Relaxed structures: I41/amd Sn(110) on Pmn21 Cu3PSe4(110)

5 cells of Sn(110) on 1 of Cu3PSe4(110), with [1-13] along [001]; the film is strained by +2.3% and −4.3% in the plane and +1.3% along its normal. The learned potential PET-MAD placed the film on the substrate, for up to three pairs of terminations. DFT then relaxed up to 6 Å on each side of the interface, with the rest of the substrate held and the rest of the film rigid, and the same atoms of each slab alone.

The interface (30 Cu, 10 P, 40 Se and 30 Sn atoms), relaxed in r2SCAN+rVV10:
110
Lattice="6.3565 0 0 0 10.12 0 0 0 50.4" pbc="T T F"
Se 2.451 2.02 7.025
Se 5.594 4.546 7.532
Cu 0.304 2.481 7.871
Cu 3.431 3.85 8.088
Se 2.476 8.785 8.153
Se 5.495 0.533 8.425
P 3.223 0.705 8.654
Cu 0.409 8.815 9.177
P 6.345 5.101 9.547
Se 2.247 5.24 9.509
Cu 3.088 7.408 9.941
Se 5.468 7.13 10.051
Cu 0.092 1.408 10.46
Se 2.476 1.42 10.696
Se 5.627 3.617 11.092
Cu 3.229 3.7 11.065
Se 2.4 7.93 12.118
Cu 0.023 8 12.095
Se 5.634 0.132 12.438
Cu 3.27 0.001 12.455
Cu 0.092 4.429 13.181
Se 2.456 4.43 13.314
P 3.2 6.547 13.709
Se 5.466 6.517 13.743
Se 2.288 0.848 14.444
P 0.021 0.818 14.479
Se 5.634 2.935 14.874
Cu 3.27 2.936 15.007
Cu 0.092 7.365 15.733
Se 2.456 7.233 15.75
Cu 3.18 9.517 16.114
Se 5.578 9.556 16.069
Cu 0.001 3.613 17.085
Se 2.4 3.575 17.129
Se 5.634 5.897 17.448
Cu 3.27 5.765 17.466
Cu 0.092 0.074 18.192
Se 2.456 0.075 18.325
P 3.2 2.192 18.72
Se 5.466 2.162 18.754
P 0.021 6.583 19.489
Se 2.288 6.613 19.455
Se 5.634 8.7 19.884
Cu 3.27 8.701 20.017
Cu 0.092 3.009 20.744
Se 2.456 2.878 20.761
Cu 3.18 5.162 21.124
Se 5.578 5.2 21.08
Se 2.4 9.339 22.14
Cu 0.001 9.377 22.096
Cu 3.27 1.41 22.476
Se 5.634 1.542 22.459
Cu 0.092 5.838 23.203
Se 2.456 5.84 23.335
P 3.2 7.956 23.731
Se 5.466 7.926 23.765
P 0.021 2.228 24.5
Se 2.288 2.257 24.466
Se 5.634 4.344 24.895
Cu 3.27 4.345 25.028
Se 2.456 8.642 25.772
Cu 0.092 8.774 25.754
Se 5.57 0.844 26.091
Cu 3.163 0.812 26.157
Cu 0.028 4.992 27.102
Se 2.412 5.038 27.132
Se 5.639 7.276 27.4
Cu 3.269 7.219 27.578
Cu 0.111 1.518 28.201
Se 2.467 1.438 28.377
P 3.156 3.543 28.663
Se 5.448 3.574 28.771
P 6.315 8.085 29.402
Se 2.256 8.293 29.454
Se 5.496 10.107 29.817
Se 2.436 4.217 30.716
Cu 0.104 4.483 30.704
Cu 3.146 6.494 30.703
Se 5.532 6.659 30.985
Cu 3.378 9.863 31.1
Sn 3.768 1.906 32.68
Sn 1.263 9.975 32.749
Sn 4.782 8.598 33.08
Sn 5.894 4.018 33.184
Sn 2.325 6.589 33.226
Sn 1.323 2.226 34.599
Sn 6.066 6.507 34.934
Sn 3.404 4.46 34.995
Sn 4.761 0.678 35.295
Sn 2.283 8.714 35.303
Sn 5.193 3.239 37.126
Sn 4.002 7.174 37.116
Sn 2.475 1.176 37.19
Sn 1.285 5.191 37.169
Sn 0.041 9.225 37.178
Sn 5.864 1.185 39.285
Sn 2.05 3.209 39.285
Sn 4.593 5.233 39.285
Sn 0.779 7.257 39.285
Sn 3.321 9.281 39.285
Sn 1.405 0.158 41.397
Sn 3.947 2.182 41.397
Sn 0.133 4.206 41.397
Sn 2.676 6.23 41.397
Sn 5.218 8.254 41.397
Sn 4.61 0.167 43.463
Sn 0.796 2.191 43.463
Sn 3.339 4.215 43.463
Sn 5.882 6.239 43.463
Sn 2.068 8.263 43.463

The slab of Pmn21 Cu3PSe4(110) alone (30 Cu, 10 P and 40 Se atoms), relaxed in r2SCAN+rVV10:
80
Lattice="6.3565 0 0 0 10.12 0 0 0 38.4" pbc="T T F"
Se 2.451 2.02 7.128
Se 5.594 4.546 7.636
Cu 0.304 2.481 7.975
Cu 3.431 3.85 8.191
Se 2.476 8.785 8.256
Se 5.495 0.533 8.528
P 3.223 0.705 8.758
Cu 0.409 8.815 9.281
Se 2.247 5.24 9.613
P 6.345 5.101 9.651
Cu 3.088 7.408 10.045
Se 5.468 7.13 10.155
Cu 0.092 1.408 10.564
Se 2.476 1.42 10.8
Se 5.627 3.617 11.196
Cu 3.229 3.7 11.169
Se 2.4 7.93 12.222
Cu 0.023 8 12.199
Se 5.634 0.132 12.541
Cu 3.27 0.001 12.559
Cu 0.092 4.429 13.285
Se 2.456 4.43 13.418
P 3.2 6.547 13.813
Se 5.466 6.517 13.847
Se 2.288 0.848 14.548
P 0.021 0.818 14.582
Se 5.634 2.935 14.978
Cu 3.27 2.936 15.11
Cu 0.092 7.365 15.837
Se 2.456 7.233 15.854
Cu 3.18 9.517 16.217
Se 5.578 9.556 16.173
Cu 0.001 3.613 17.189
Se 2.4 3.575 17.233
Cu 3.27 5.765 17.57
Se 5.634 5.897 17.552
Cu 0.092 0.074 18.296
Se 2.456 0.075 18.428
P 3.2 2.192 18.824
Se 5.466 2.162 18.858
P 0.021 6.583 19.593
Se 2.288 6.613 19.559
Se 5.634 8.7 19.988
Cu 3.27 8.701 20.121
Cu 0.092 3.009 20.847
Se 2.456 2.878 20.865
Cu 3.18 5.162 21.228
Se 5.578 5.2 21.184
Se 2.4 9.339 22.244
Cu 0.001 9.377 22.2
Cu 3.27 1.41 22.58
Se 5.634 1.542 22.563
Cu 0.092 5.838 23.306
Se 2.456 5.84 23.439
P 3.2 7.956 23.834
Se 5.466 7.926 23.869
P 0.021 2.228 24.604
Se 2.288 2.257 24.57
Se 5.634 4.344 24.999
Cu 3.27 4.345 25.132
Se 2.456 8.642 25.875
Cu 0.092 8.774 25.858
Se 5.534 0.807 26.136
Cu 3.151 0.78 26.231
Cu 0.037 5.039 27.239
Se 2.429 5.157 27.213
Se 5.633 7.326 27.573
Cu 3.267 7.36 27.841
Cu 6.216 1.342 28.311
Se 2.255 1.631 28.278
Se 5.415 3.518 28.803
P 3.149 3.671 28.76
Cu 3.545 10.049 29.11
P 6.356 8.04 29.627
Se 2.286 8.216 29.854
Se 5.625 10.091 30.114
Cu 0.259 4.861 30.243
Cu 3.461 6.313 30.458
Se 2.429 4.223 30.789
Se 5.625 6.713 31.263

The strained slab of I41/amd Sn(110) alone (30 Sn atoms), relaxed in r2SCAN+rVV10:
30
Lattice="6.3565 0 0 0 10.12 0 0 0 24" pbc="T T F"
Sn 2.393 0.333 6.739
Sn 4.935 2.357 6.739
Sn 1.121 4.381 6.739
Sn 3.665 6.405 6.74
Sn 6.206 8.429 6.739
Sn 4.908 0.089 8.729
Sn 1.094 2.113 8.729
Sn 3.636 4.137 8.729
Sn 6.179 6.161 8.729
Sn 2.365 8.185 8.729
Sn 3.188 1.32 10.891
Sn 5.73 3.344 10.891
Sn 1.917 5.368 10.891
Sn 4.458 7.392 10.891
Sn 0.645 9.416 10.891
Sn 6.195 1.27 13.015
Sn 2.381 3.294 13.015
Sn 4.924 5.318 13.015
Sn 1.11 7.342 13.015
Sn 3.652 9.366 13.015
Sn 1.736 0.243 15.127
Sn 4.278 2.267 15.127
Sn 0.464 4.291 15.127
Sn 3.007 6.315 15.127
Sn 5.549 8.339 15.127
Sn 4.941 0.252 17.192
Sn 1.127 2.276 17.192
Sn 3.67 4.3 17.192
Sn 6.213 6.324 17.192
Sn 2.399 8.348 17.192
